Relaxed structures from a DFT study of Si on N's site in GaAl7N8 (Cm)

They can include metastable forms and reference structures, such as a clean host or a free molecule. Learned potentials proposed many of the starting structures, and made any amorphous part.

A periodic cell (Al28Ga4N31Si, charge -1), relaxed in r2SCAN:
64
Lattice="-5.0094 -6.2314 -5.3961 5.0094 -6.2314 5.3961 -5.0098 -6.2314 5.3975" pbc="T T T"
Al -5.023 -7.755 -2.679
N -4.392 -9.339 -1.87
Al -2.504 -9.322 -1.878
Al -7.543 -9.396 -1.803
N -4.284 -6.28 -1.761
Al -2.408 -6.247 -1.766
Al -2.372 -3.097 -1.761
N -1.912 -9.307 -0.115
Ga -0.023 -12.423 0.003
Al -0.006 -9.378 0
N -6.967 -9.335 -0.019
Ga -5.037 -9.307 -0.042
Al -5.002 -6.238 -0.012
N -1.959 -6.229 0.051
Ga -0.036 -6.249 0.053
N -1.901 -3.114 0.059
Al -0.025 -3.092 0.055
Al -2.625 -10.9 0.63
N -4.507 -10.933 0.823
Al -7.401 -10.909 0.895
N 0.751 -10.873 0.861
N 0.587 -7.855 0.938
N -4.389 -7.766 0.926
Al -2.502 -7.819 0.922
Al -2.523 -4.667 0.919
N 0.615 -4.641 0.915
N 0.588 -1.549 0.938
Al -5.031 -14.052 2.687
N -1.911 -14.119 2.721
N -6.9 -14.005 2.683
N -6.849 -10.908 2.717
Al -4.849 -10.906 2.708
Si -1.888 -10.894 2.687
Al 0.34 -10.899 2.707
Al -0.013 -7.826 2.718
Al -5.03 -7.748 2.69
N -1.909 -7.694 2.723
N -1.9 -4.668 2.7
Al -0.004 -4.67 2.692
Al 2.479 -6.255 3.513
N -4.397 -6.207 3.55
N -4.429 -15.6 3.584
N -4.485 -12.544 3.617
N 0.767 -9.291 3.599
Al -2.509 -6.179 3.597
N 0.584 -6.235 3.564
Al -2.602 -12.68 3.726
N -4.525 -9.262 3.655
Al -2.632 -9.123 3.724
N 3.038 -6.272 5.277
Ga -0.011 -9.339 5.367
Al -0.019 -6.261 5.359
N -1.903 -6.244 5.38
N -1.911 -12.536 5.482
N -1.969 -9.272 5.482
Al -2.529 -14.068 6.337
Al -2.502 -10.907 6.257
N 0.589 -10.932 6.308
Al 2.503 -7.764 6.316
Al -2.53 -7.732 6.338
N 0.614 -7.748 6.319
N -1.888 -14.024 8.077
N -1.92 -10.908 8.064
Al -0.028 -10.905 8.082

A periodic cell (Al28Ga4N31Si, charge +1, atomic moments summing to 1.1 μB), relaxed in r2SCAN:
64
Lattice="-5.0094 -6.2314 -5.3961 5.0094 -6.2314 5.3961 -5.0098 -6.2314 5.3975" pbc="T T T"
Al -5.021 -7.771 -2.688
N -4.391 -9.339 -1.861
Al -2.501 -9.324 -1.873
Al -7.535 -9.379 -1.816
N -4.342 -6.265 -1.771
Al -2.436 -6.283 -1.742
Al -2.409 -3.063 -1.743
N -1.907 -9.307 -0.095
N -6.951 -9.327 -0.03
Ga -5.02 -9.306 -0.034
Al -5.009 -6.233 0.008
N -1.963 -6.232 0.05
Ga -0.039 -6.233 0.059
N -1.912 -3.115 0.053
Al -0.034 -3.106 0.06
Al -2.596 -10.908 0.566
Al -7.412 -10.907 0.82
N 0.736 -10.872 0.815
N -4.46 -10.933 0.884
N -4.393 -7.763 0.922
Al -2.512 -7.815 0.914
N 0.593 -7.844 0.928
Al -2.53 -4.669 0.921
N 0.611 -4.64 0.922
N 0.591 -1.557 0.93
N -6.901 -14 2.695
Al -5.027 -14.042 2.68
N -1.918 -14.041 2.718
N -6.99 -10.909 2.703
Al -5.005 -10.904 2.704
Si -1.757 -10.887 2.667
Al 0.631 -10.903 2.66
Al -5.028 -7.757 2.682
N -1.917 -7.778 2.721
Al -0.012 -7.807 2.708
N -1.899 -4.669 2.697
Al -0.004 -4.669 2.698
Al 2.48 -6.253 3.515
N -4.386 -6.225 3.542
N -4.419 -15.58 3.575
N -4.478 -12.487 3.59
N -4.524 -9.314 3.632
N 0.702 -9.301 3.592
Al -2.5 -6.2 3.586
N 0.584 -6.233 3.571
Al -2.64 -12.691 3.799
Al -2.671 -9.121 3.803
N 3.043 -6.282 5.287
Al -5.007 -15.587 5.373
Ga -0.015 -9.342 5.397
Al -0.004 -6.263 5.366
N -1.889 -6.249 5.372
N -1.914 -12.512 5.489
N -1.969 -9.288 5.5
Al -2.522 -14.067 6.341
Al -2.51 -10.903 6.304
N 0.589 -10.932 6.309
Al 2.493 -7.772 6.306
Al -2.525 -7.73 6.346
N 0.612 -7.749 6.317
N -1.892 -14.028 8.085
N -1.91 -10.908 8.089
Al -0.014 -10.906 8.088
Ga -0.015 -12.447 10.771

A periodic cell (Al28Ga4N31Si, charge +3), relaxed in r2SCAN:
64
Lattice="-5.0094 -6.2314 -5.3961 5.0094 -6.2314 5.3961 -5.0098 -6.2314 5.3975" pbc="T T T"
Al -5.017 -7.791 -2.692
N -4.387 -9.364 -1.877
Al -2.492 -9.36 -1.88
N -4.349 -6.287 -1.787
Al -2.266 -3.092 -1.756
Al -2.435 -6.362 -1.684
N -6.911 -9.32 -0.05
N -1.901 -9.316 -0.115
Ga -4.978 -9.333 -0.045
Al -5.015 -6.237 -0.007
Ga -0.007 -6.239 0.024
N -1.946 -6.254 0.082
N -1.992 -3.128 0.061
Al -0.12 -3.133 0.13
Al -7.396 -10.908 0.716
Al -2.486 -10.881 0.687
N -4.379 -10.939 0.932
Al -2.538 -7.852 0.868
N 0.605 -7.853 0.895
N -4.41 -7.771 0.916
Al -2.558 -4.701 0.938
N 0.593 -4.659 0.93
N 0.597 -1.584 0.919
Al 0.902 -11.035 2.574
N -6.864 -14.015 2.732
Al -4.985 -14.045 2.688
N -1.907 -13.956 2.702
N -7.083 -10.947 2.686
Al -5.044 -10.93 2.687
Si -1.357 -10.029 2.725
N -1.924 -8.072 2.705
Al -5.075 -7.764 2.654
Al 0.041 -7.786 2.656
N -1.902 -4.705 2.706
Al -0.008 -4.695 2.706
N 0.323 -9.499 3.477
N -4.363 -6.285 3.525
N -4.393 -15.593 3.561
Al -2.506 -15.572 3.566
N -4.417 -12.446 3.555
N 0.574 -6.273 3.583
Al -2.491 -6.244 3.599
Al 2.477 -6.244 3.567
Al -2.551 -12.494 3.701
N -4.689 -9.34 3.658
Al -2.906 -9.157 4.036
Al -4.993 -15.602 5.346
N -1.909 -12.462 5.429
Ga -5.014 -6.255 5.357
N -1.858 -6.279 5.365
Al 0.03 -6.27 5.388
N 3.055 -6.257 5.355
Ga -0.077 -9.374 5.454
N -2.008 -9.294 5.608
N -4.25 -17.143 6.156
Al -2.517 -14.044 6.273
N 0.58 -10.956 6.307
N 0.606 -7.781 6.298
Al 2.473 -7.766 6.315
Al -2.524 -10.927 6.356
Al -2.511 -7.72 6.405
N -1.965 -14.03 8.076
N -1.893 -10.948 8.115
Al 0.004 -10.928 8.094

A periodic cell (Al28Ga4N31Si, charge +3, atomic moments summing to 1 μB), relaxed in r2SCAN:
64
Lattice="-5.0094 -6.2314 -5.3961 5.0094 -6.2314 5.3961 -5.0098 -6.2314 5.3975" pbc="T T T"
Al -5.01 -7.776 -2.693
N -4.395 -9.345 -1.86
Al -2.509 -9.34 -1.888
Al -2.408 -6.379 -1.698
N -4.313 -6.275 -1.748
Al -2.387 -2.976 -1.694
N -2.029 -9.31 -0.064
Ga -5.041 -9.179 -0.08
Ga -0.109 -12.476 0.016
N -6.985 -9.326 -0.008
Al -0.11 -9.334 0.028
N -1.919 -6.232 0.055
Ga 0.01 -6.233 0.06
N -1.864 -3.109 0.059
Al 0.018 -3.111 0.061
Al -2.867 -10.892 0.476
Al -6.808 -10.916 0.853
N -4.705 -10.938 0.892
N 0.589 -7.855 0.934
Al -2.528 -7.773 0.929
N -4.403 -7.724 0.947
Al -2.5 -4.666 0.931
N 0.623 -4.643 0.937
N 0.597 -1.548 0.933
N 0.052 -10.87 1.197
Si -1.396 -10.891 2.302
Al -5 -14.061 2.71
N -1.904 -14.074 2.714
N -6.876 -14.031 2.68
N -7.04 -10.914 2.734
Al -0.001 -7.807 2.707
Al -5.008 -7.744 2.711
N -1.906 -7.748 2.711
N -1.913 -4.669 2.72
Al -0.024 -4.675 2.7
Al -4.987 -10.908 2.79
Al 1.012 -10.907 2.772
Al 2.471 -6.242 3.508
Al -2.556 -15.621 3.606
N -4.398 -12.471 3.576
N -4.442 -9.338 3.612
N 0.727 -9.298 3.616
N -4.413 -6.207 3.622
Al -2.523 -6.193 3.607
N 0.581 -6.237 3.574
N -4.451 -15.604 3.661
Al -2.538 -12.65 3.696
Al -2.572 -9.159 3.691
Al -0.013 -6.383 5.332
N 2.93 -6.261 5.331
N -1.905 -12.483 5.421
Al 0.009 -12.431 5.417
Ga -0.007 -9.378 5.41
N -1.963 -9.337 5.416
N -1.905 -6.278 5.38
Al -2.534 -14.04 6.324
Al -2.507 -10.912 6.299
N 0.616 -10.932 6.341
Al -2.524 -7.77 6.32
N 0.608 -7.797 6.343
Al 2.48 -7.807 6.324
N -1.871 -14.006 8.077
N -1.91 -10.912 8.084
Al -0.019 -10.906 8.113

A periodic cell (Al28Ga4N31Si, atomic moments summing to 0.5 μB), relaxed in r2SCAN:
64
Lattice="-5.0094 -6.2314 -5.3961 5.0094 -6.2314 5.3961 -5.0098 -6.2314 5.3975" pbc="T T T"
Al -5.01 -7.759 -2.681
N -4.391 -9.343 -1.871
Al -2.499 -9.318 -1.879
Al -7.536 -9.376 -1.809
N -4.278 -6.299 -1.751
Al -2.408 -6.268 -1.757
Al -2.393 -3.09 -1.755
N -1.907 -9.297 -0.114
Ga -0.019 -12.427 -0.007
N -6.961 -9.325 -0.025
Ga -5.035 -9.299 -0.045
Al -4.994 -6.237 -0.003
N -1.95 -6.229 0.055
Ga -0.031 -6.238 0.057
N -1.913 -3.11 0.062
Al -0.04 -3.097 0.063
Al -2.641 -10.874 0.596
N -4.511 -10.932 0.837
N 0.754 -10.874 0.839
Al -7.402 -10.91 0.863
N -4.391 -7.766 0.93
Al -2.506 -7.817 0.913
N 0.591 -7.848 0.932
Al -2.528 -4.667 0.92
N 0.615 -4.638 0.92
N 0.589 -1.553 0.933
Si -1.812 -10.884 2.649
N -6.887 -14.006 2.679
Al -5.018 -14.043 2.679
N -1.911 -14.046 2.722
N -6.902 -10.912 2.712
Al -4.931 -10.902 2.696
Al 0.445 -10.935 2.692
Al -5.037 -7.75 2.688
N -1.915 -7.769 2.724
Al -0.007 -7.829 2.714
N -1.901 -4.668 2.7
Al -0.005 -4.673 2.696
Al 2.478 -6.251 3.522
N -4.392 -6.217 3.545
N -4.418 -15.585 3.577
N -4.462 -12.507 3.601
N -4.548 -9.287 3.648
N 0.738 -9.308 3.592
Al -2.505 -6.201 3.59
N 0.581 -6.24 3.564
Al -2.608 -12.664 3.794
Al -2.691 -9.145 3.765
N 3.034 -6.258 5.296
Al -5.006 -15.602 5.386
Ga -0.012 -9.344 5.374
N -1.9 -6.252 5.37
Al -0.019 -6.265 5.356
N -1.904 -12.522 5.502
N -1.973 -9.29 5.476
Al -2.527 -14.069 6.346
Al -2.505 -10.904 6.29
N 0.589 -10.931 6.31
N 0.613 -7.75 6.311
Al 2.495 -7.76 6.308
Al -2.526 -7.735 6.335
N -1.895 -14.024 8.087
N -1.913 -10.907 8.081
Al -0.018 -10.903 8.087

A periodic cell (Al28Ga4N31Si, charge +2, atomic moments summing to 0.5 μB), relaxed in r2SCAN:
64
Lattice="-5.0094 -6.2314 -5.3961 5.0094 -6.2314 5.3961 -5.0098 -6.2314 5.3975" pbc="T T T"
Al -5.015 -7.809 -2.687
N -4.377 -9.373 -1.859
Al -2.486 -9.356 -1.847
N -4.301 -6.336 -1.76
Al -2.383 -3.097 -1.761
Al -2.407 -6.363 -1.694
N -1.897 -9.314 -0.054
N -6.915 -9.307 -0.041
Ga -4.979 -9.321 -0.032
Al -5.004 -6.244 0.005
Ga -0.001 -6.237 0.037
N -1.963 -3.124 0.029
N -1.933 -6.237 0.065
Al -0.06 -3.115 0.072
Al -7.378 -10.897 0.734
Al -2.51 -10.896 0.703
N -4.4 -10.943 0.928
N 0.597 -7.852 0.918
N -4.406 -7.768 0.931
Al -2.525 -7.807 0.926
Al -2.539 -4.682 0.93
N 0.591 -4.647 0.927
N 0.587 -1.567 0.931
Al 0.892 -11.082 2.564
N -6.863 -14.028 2.714
Al -4.987 -14.041 2.675
N -1.909 -14.01 2.702
N -7.071 -10.943 2.689
Al -5.012 -10.905 2.704
Al -5.065 -7.758 2.678
Al -0.079 -7.8 2.665
N -1.966 -7.748 2.726
N -1.905 -4.654 2.703
Al -0.01 -4.695 2.704
Si -1.391 -10.57 2.845
N 0.309 -9.527 3.46
N -4.406 -6.239 3.536
N -4.407 -15.579 3.568
Al -2.517 -15.578 3.573
N -4.405 -12.453 3.558
N -4.587 -9.319 3.635
N 0.575 -6.281 3.573
Al -2.518 -6.181 3.589
Al 2.467 -6.244 3.553
Al -2.538 -12.584 3.727
Al -2.751 -9.073 3.836
N 3.04 -6.26 5.34
Al -4.991 -15.594 5.363
Ga -0.092 -9.371 5.43
N -1.864 -6.256 5.369
Al 0.022 -6.269 5.373
N -1.91 -12.482 5.464
N -2.023 -9.28 5.534
N -4.231 -17.129 6.147
Al -2.527 -14.049 6.311
Al -2.533 -10.901 6.326
N 0.584 -10.943 6.303
N 0.611 -7.784 6.286
Al 2.487 -7.778 6.305
Al -2.522 -7.721 6.373
N -1.958 -14.044 8.095
N -1.908 -10.929 8.1
Al -0.015 -10.91 8.09
Ga -0.02 -12.468 10.759

A periodic cell (Al28Ga4N31Si, charge +2, atomic moments summing to 1.6 μB), relaxed in r2SCAN:
64
Lattice="-5.0094 -6.2314 -5.3961 5.0094 -6.2314 5.3961 -5.0098 -6.2314 5.3975" pbc="T T T"
Al -5.013 -7.789 -2.694
N -4.389 -9.351 -1.852
Al -2.502 -9.343 -1.861
Al -7.544 -9.389 -1.82
N -4.335 -6.284 -1.769
Al -2.427 -6.324 -1.737
Al -2.402 -3.03 -1.733
N -1.92 -9.328 -0.052
N -6.971 -9.327 -0.03
Ga -5.043 -9.3 -0.038
Al -5.006 -6.233 0.004
N -1.955 -6.237 0.042
N -1.903 -3.113 0.048
Ga -0.03 -6.234 0.058
Al -0.025 -3.114 0.057
Al -2.678 -10.9 0.565
Al -7.427 -10.912 0.8
N -4.5 -10.935 0.896
N 0.692 -10.878 0.856
N -4.403 -7.764 0.918
Al -2.522 -7.801 0.911
N 0.595 -7.841 0.927
Al -2.528 -4.671 0.912
N 0.61 -4.644 0.923
N 0.598 -1.57 0.925
Al -5.027 -14.055 2.676
N -1.912 -14.063 2.703
N -6.898 -14.028 2.687
N -7.05 -10.912 2.707
Al -5.045 -10.908 2.701
Si -1.6 -10.895 2.688
Al 0.806 -10.906 2.705
Al -5.034 -7.751 2.675
N -1.912 -7.761 2.704
Al -0.004 -7.796 2.705
N -1.904 -4.671 2.691
Al -0.009 -4.673 2.697
N -4.392 -6.229 3.549
Al 2.479 -6.24 3.534
N -4.427 -15.586 3.584
N -4.479 -12.478 3.574
N -4.519 -9.33 3.612
N 0.708 -9.289 3.597
Al -2.506 -6.192 3.581
N 0.585 -6.23 3.583
Al -2.654 -12.74 3.76
Al -2.685 -9.072 3.756
N 3.036 -6.255 5.338
Al -5.01 -15.587 5.384
N -1.918 -12.496 5.438
N -1.972 -9.321 5.436
Ga -0.008 -9.348 5.396
N -1.906 -6.257 5.37
Al -0.023 -6.274 5.367
Al -2.527 -14.053 6.331
Al -2.517 -10.911 6.299
N 0.59 -10.936 6.308
Al -2.523 -7.756 6.331
N 0.605 -7.756 6.314
Al 2.485 -7.786 6.306
N -1.893 -14.009 8.082
N -1.913 -10.912 8.084
Al -0.017 -10.91 8.087
Ga -0.012 -12.46 10.777

A periodic cell (Al28Ga4N31Si, charge +5), relaxed in r2SCAN:
64
Lattice="-5.0094 -6.2314 -5.3961 5.0094 -6.2314 5.3961 -5.0098 -6.2314 5.3975" pbc="T T T"
Al -4.969 -7.808 -2.625
Al -2.33 -9.294 -1.857
N -4.273 -9.45 -1.672
N -4.356 -6.279 -1.73
Al -2.449 -6.313 -1.7
Al -2.428 -3.039 -1.695
Al -3.482 -10.869 -0.368
N -7.086 -9.304 0.016
Ga -5.188 -9.106 0.04
N -2.053 -12.272 0.13
N -1.996 -9.508 0.118
N -1.921 -6.266 0.063
Ga 0.008 -6.208 0.056
N -1.868 -3.074 0.068
Al 0.017 -3.135 0.059
Al -6.938 -10.921 0.891
N -4.853 -10.937 0.887
Al -2.478 -4.667 0.938
N 0.207 -10.879 1.044
Al -2.507 -7.802 0.972
N 0.599 -7.789 0.993
N -4.384 -7.718 0.977
N 0.63 -4.643 0.976
N 0.61 -1.619 0.996
Si -1.567 -10.901 1.25
N -6.855 -13.995 2.711
Al -4.969 -14.012 2.729
N -1.858 -14.033 2.748
Al -4.979 -7.791 2.733
N -1.862 -7.793 2.744
N -1.892 -4.672 2.749
Al -0.019 -4.675 2.708
N -7.077 -10.912 2.762
Al -5.009 -10.907 2.776
Al 0.78 -10.905 2.791
Al 0.035 -7.779 2.768
Al 2.638 -6.284 3.55
N -4.45 -15.577 3.636
Al -2.55 -15.592 3.597
N -4.369 -12.445 3.589
N -4.411 -9.361 3.624
N 0.686 -9.293 3.635
N -4.411 -6.231 3.6
Al -2.519 -6.227 3.601
Al -2.509 -12.572 3.688
Al -2.537 -9.252 3.671
N 0.698 -6.133 3.759
Al -4.891 -15.521 5.426
N -1.882 -12.456 5.429
Al 0.029 -12.42 5.448
N -1.936 -9.375 5.415
Ga 0.017 -9.388 5.446
Al -0.152 -6.438 5.446
Ga -4.875 -6.305 5.417
N -2.005 -6.306 5.405
Al -2.541 -13.982 6.35
Al -2.5 -10.915 6.327
Al -2.524 -7.837 6.341
N 0.647 -10.932 6.366
N 0.626 -7.796 6.37
Al 2.501 -7.772 6.367
N -1.852 -14.037 8.113
N -1.883 -10.912 8.141
Al 0.022 -10.906 8.119

A periodic cell (Al28Ga4N31Si, charge +4, atomic moments summing to 0.4 μB), relaxed in r2SCAN:
64
Lattice="-5.0094 -6.2314 -5.3961 5.0094 -6.2314 5.3961 -5.0098 -6.2314 5.3975" pbc="T T T"
Al -4.956 -7.839 -2.746
N -4.335 -9.387 -1.893
Al -2.45 -9.428 -1.785
Al -7.492 -9.343 -1.849
N -4.333 -6.324 -1.838
Al -1.941 -3.085 -1.799
Al -2.438 -6.362 -1.713
N -6.933 -9.352 -0.063
Ga -4.994 -9.372 -0.077
Al -5.016 -6.271 -0.08
N -1.895 -9.444 0.041
N -2.016 -3.167 0.041
N -1.935 -6.313 0.068
Al -0.162 -3.256 0.148
Al -7.441 -10.914 0.775
N 0.688 -10.929 0.836
N -4.406 -7.789 0.845
N -4.429 -10.954 0.905
Al -2.523 -11.02 0.868
Al -2.533 -7.9 0.913
N 0.587 -7.876 0.89
Al -2.543 -4.753 0.904
N 0.625 -4.708 0.915
Al -5.164 -7.731 2.495
N -1.838 -14.035 2.644
Al -4.941 -14.064 2.734
N -7.081 -10.954 2.689
Al -5.002 -10.953 2.667
Al 0.777 -10.98 2.654
Al 0.048 -7.8 2.654
N -1.859 -4.662 2.652
Al 0.037 -4.7 2.685
N -6.827 -14.082 2.775
N -1.994 -7.966 2.815
N -4.375 -12.458 3.54
Al -2.462 -12.424 3.481
Si -1.605 -9.678 3.527
N 0.191 -9.471 3.53
Al 2.454 -6.247 3.524
N -4.382 -15.647 3.581
N -4.849 -9.299 3.623
N -4.273 -6.425 3.565
N 0.554 -6.276 3.578
Al -2.346 -6.142 3.562
Al -3.443 -8.228 4.264
N -1.9 -12.455 5.297
N -2.001 -9.293 5.311
N 3.055 -6.31 5.294
Al -5.003 -15.636 5.378
Ga -4.997 -12.51 5.384
N -1.874 -6.289 5.372
Al 0.033 -6.269 5.385
Ga 4.964 -6.233 5.392
Ga 0.109 -9.378 5.494
N -4.285 -7.898 6.15
Al -2.544 -14.029 6.184
N 0.59 -11.014 6.308
Al -2.504 -10.94 6.251
N 0.606 -7.775 6.327
Al 2.489 -7.793 6.295
Al -2.349 -7.764 6.44
N -2.004 -14.004 7.991
N -1.866 -10.957 8.054
Al 0.029 -10.97 8.097

A periodic cell (Al28Ga4N31Si, charge +5), relaxed in r2SCAN:
64
Lattice="-5.0094 -6.2314 -5.3961 5.0094 -6.2314 5.3961 -5.0098 -6.2314 5.3975" pbc="T T T"
Al -3.41 -6.23 -3.157
Al -5.183 -7.888 -2.582
N -4.374 -9.342 -1.792
N -4.628 -6.235 -1.818
Al -2.491 -9.339 -1.739
Al -2.494 -3.125 -1.74
Si -1.487 -6.231 -1.55
Al -4.973 -12.463 0.021
N -1.938 -12.464 0.031
N -1.854 -9.368 0.048
N -6.916 -9.286 0.009
Ga -4.969 -9.311 0.02
Al -5.002 -6.233 0.021
N -1.854 -3.096 0.046
N -6.898 -12.464 0.067
Al 0.051 -9.401 0.079
Al 0.05 -3.061 0.082
Al -7.341 -10.82 0.832
N -4.415 -10.921 0.934
Al -2.526 -10.925 0.912
Al -2.521 -7.951 1.028
N 0.633 -7.871 0.998
N -4.355 -7.732 0.952
N 0.633 -4.592 0.998
Al -2.521 -4.512 1.028
N 0.745 -10.984 1.095
N 0.743 -1.479 1.101
Al -4.884 -14.125 2.699
N -2.032 -14.04 2.729
N -2.026 -10.887 2.729
Al -4.881 -10.801 2.699
Al -5.004 -7.76 2.747
N -1.875 -7.787 2.749
N -1.875 -4.678 2.748
N -6.905 -13.867 2.795
N -6.901 -11.059 2.795
Al -0.167 -10.814 2.81
Al 0.026 -7.787 2.782
Al 0.025 -4.676 2.782
Al -2.534 -15.602 3.64
N -4.598 -12.464 3.632
Al -2.456 -12.463 3.646
N 0.633 -9.354 3.602
Al -2.535 -9.326 3.64
N -4.369 -6.232 3.613
Al -2.489 -6.232 3.628
N 0.615 -6.231 3.634
Al 2.515 -6.232 3.616
N -4.418 -15.625 3.672
N -4.419 -9.301 3.675
N -1.952 -12.463 5.45
N -1.907 -9.409 5.405
Ga 0.041 -9.385 5.415
Ga 4.988 -6.232 5.389
Ga -4.735 -12.463 5.61
Al -2.333 -7.877 6.229
N 0.654 -10.965 6.347
N 0.592 -7.774 6.331
Al 2.481 -7.771 6.306
Al -2.468 -14.025 6.37
Al -2.467 -10.902 6.371
N -1.882 -14.051 8.14
N -1.881 -10.876 8.141
Al 0.006 -10.936 8.143

A periodic cell (Al28Ga4N31Si, charge +4, atomic moments summing to 0.5 μB), relaxed in r2SCAN:
64
Lattice="-5.0094 -6.2314 -5.3961 5.0094 -6.2314 5.3961 -5.0098 -6.2314 5.3975" pbc="T T T"
Al -3.495 -6.233 -3.642
Al -5.114 -7.916 -2.631
N -4.341 -6.238 -1.912
N -4.366 -9.364 -1.794
Al -2.489 -9.367 -1.749
Al -2.492 -3.112 -1.745
Si -2.427 -6.256 -1.567
N -2.023 -12.467 0.023
Al 0.031 -9.364 0.046
Ga -4.946 -9.301 0.024
N -6.901 -9.229 -0.013
Al -4.967 -6.237 0.019
Al 0.031 -3.109 0.046
Al -5 -12.471 0.058
N -1.877 -9.357 0.051
N -1.876 -3.117 0.054
N -6.989 -12.469 0.156
Ga -0.049 -6.23 0.155
Al -2.56 -10.909 0.943
Al -7.276 -10.725 0.855
N -4.31 -7.727 0.931
N 0.696 -10.954 0.996
N -4.474 -10.924 0.983
N 0.62 -7.853 0.987
Al -2.444 -7.849 1.019
Al -2.438 -4.621 1.029
N 0.625 -4.614 0.992
N 0.695 -1.516 0.995
N -1.949 -14.017 2.725
N -1.95 -10.921 2.724
Al -5.001 -7.791 2.708
Al -4.994 -14.011 2.784
N -6.978 -13.911 2.754
N -6.982 -11.042 2.764
Al -4.994 -10.931 2.788
Al -0.107 -10.788 2.766
N -1.897 -7.806 2.803
Al 0.003 -7.782 2.767
N -1.894 -4.666 2.811
Al 0.005 -4.69 2.771
N -4.441 -15.593 3.64
Al -2.546 -15.561 3.625
Al -2.548 -9.376 3.619
N -4.444 -9.345 3.64
N 0.641 -9.339 3.6
N -4.392 -6.238 3.567
Al 2.47 -6.239 3.599
N -4.443 -12.471 3.679
Al -2.53 -12.469 3.658
Al -2.514 -6.237 3.657
N 0.572 -6.237 3.661
Ga 4.866 -6.235 5.276
N -1.85 -12.466 5.413
N -1.892 -9.474 5.377
Ga 0.063 -9.405 5.421
Al -2.277 -7.982 6.249
Al -2.497 -13.974 6.337
Al -2.495 -10.959 6.336
N 0.704 -10.98 6.327
Al 2.451 -7.794 6.338
N 0.541 -7.784 6.378
N -1.891 -14.041 8.12
N -1.888 -10.902 8.12
Al 0.011 -10.916 8.105

A periodic cell (Al28Ga4N31Si, charge +3), relaxed in r2SCAN:
64
Lattice="-5.0094 -6.2314 -5.3961 5.0094 -6.2314 5.3961 -5.0098 -6.2314 5.3975" pbc="T T T"
Al -3.501 -6.235 -3.665
Al -5.134 -7.912 -2.651
N -4.413 -6.239 -1.978
Al -2.486 -9.351 -1.752
N -4.365 -9.348 -1.793
Al -2.488 -3.13 -1.75
Si -2.5 -6.261 -1.563
N -2.028 -12.467 0.027
Ga -4.927 -9.285 0.033
Al 0.035 -9.347 0.046
N -6.884 -9.218 -0.016
Al -4.944 -6.238 -0.003
Al 0.036 -3.124 0.046
Al -4.999 -12.47 0.06
N -1.873 -9.328 0.055
N -1.872 -3.144 0.056
N -6.987 -12.469 0.155
Ga -0.154 -6.229 0.264
Al -7.282 -10.715 0.841
Al -2.564 -10.89 0.938
N -4.285 -7.714 0.936
N 0.689 -10.951 0.974
N -4.475 -10.924 0.986
N 0.657 -7.873 1.008
Al -2.384 -7.743 1.003
Al -2.376 -4.722 1.018
N 0.663 -4.591 1.012
N 0.687 -1.519 0.972
N -1.969 -14.016 2.721
N -6.996 -13.918 2.715
N -6.999 -11.037 2.73
N -1.97 -10.921 2.72
Al -0.125 -10.794 2.746
Al -4.984 -7.792 2.704
Al -5.014 -13.997 2.795
Al -5.017 -10.944 2.798
N -1.893 -7.817 2.831
Al 0.007 -7.792 2.773
N -1.89 -4.653 2.841
Al 0.01 -4.68 2.776
N -4.446 -15.586 3.638
Al -2.55 -15.556 3.625
N -4.447 -9.353 3.638
Al -2.55 -9.379 3.619
N 0.643 -9.356 3.601
N -4.383 -6.238 3.564
Al 2.476 -6.239 3.599
N -4.476 -12.47 3.724
Al -2.555 -12.468 3.672
Al -2.501 -6.237 3.66
N 0.578 -6.237 3.663
Ga 4.862 -6.235 5.266
N -1.835 -12.468 5.414
N -1.873 -9.487 5.373
Ga 0.083 -9.42 5.427
Al -2.281 -7.993 6.231
Al -2.485 -13.973 6.343
Al -2.482 -10.962 6.342
N 0.731 -10.992 6.329
Al 2.448 -7.814 6.335
N 0.539 -7.783 6.381
N -1.877 -14.041 8.132
N -1.874 -10.901 8.13
Al 0.027 -10.915 8.098

A periodic cell (Al28Ga4N31Si, charge +5), relaxed in r2SCAN:
64
Lattice="-5.0094 -6.2314 -5.3961 5.0094 -6.2314 5.3961 -5.0098 -6.2314 5.3975" pbc="T T T"
Al -3.475 -6.237 -3.594
Al -5.095 -7.922 -2.61
N -4.371 -9.382 -1.797
N -4.255 -6.238 -1.83
Al -2.497 -9.379 -1.747
Si -2.34 -6.238 -1.526
N -2.014 -12.469 0.017
N -1.88 -9.387 0.046
Al 0.027 -9.38 0.047
Ga -4.97 -9.32 0.014
N -6.922 -9.242 -0.015
Al -4.986 -6.237 0.043
N -1.88 -3.087 0.046
Al 0.026 -3.095 0.046
Al -5.001 -12.469 0.052
N -6.985 -12.469 0.156
Al -2.556 -10.932 0.941
Al -7.28 -10.735 0.864
N -4.347 -7.744 0.934
N 0.706 -10.962 1.023
N -4.47 -10.924 0.974
Al -2.525 -7.975 1.047
N 0.582 -7.83 0.964
N 0.582 -4.644 0.964
Al -2.525 -4.5 1.047
N 0.707 -1.513 1.023
N -1.927 -14.022 2.722
N -1.927 -10.916 2.723
Al -5.021 -7.79 2.719
Al -4.979 -14.026 2.769
N -6.963 -13.896 2.794
N -6.963 -11.043 2.795
Al -4.979 -10.912 2.769
Al -0.086 -10.784 2.786
N -1.903 -7.793 2.771
Al -0.003 -7.774 2.761
N -1.903 -4.681 2.771
Al -0.003 -4.7 2.761
N -4.441 -15.597 3.643
Al -2.546 -15.565 3.622
N -4.396 -12.469 3.606
Al -2.491 -12.469 3.633
Al -2.546 -9.372 3.622
N -4.441 -9.34 3.643
N 0.638 -9.324 3.6
Al 2.512 -9.328 3.649
N -4.405 -6.238 3.573
Al 2.461 -6.238 3.599
Al -2.529 -6.237 3.653
N 0.562 -6.237 3.654
Ga 4.879 -6.238 5.296
Ga -4.886 -12.468 5.436
N -1.869 -12.469 5.409
N -1.912 -9.464 5.381
Ga 0.038 -9.386 5.412
Al -2.502 -13.982 6.334
Al -2.502 -10.956 6.334
N 0.662 -10.963 6.33
Al -2.274 -7.972 6.26
Al 2.453 -7.774 6.337
N 0.54 -7.783 6.37
N -1.907 -14.038 8.112
N -1.907 -10.9 8.112
Al -0.011 -10.917 8.116
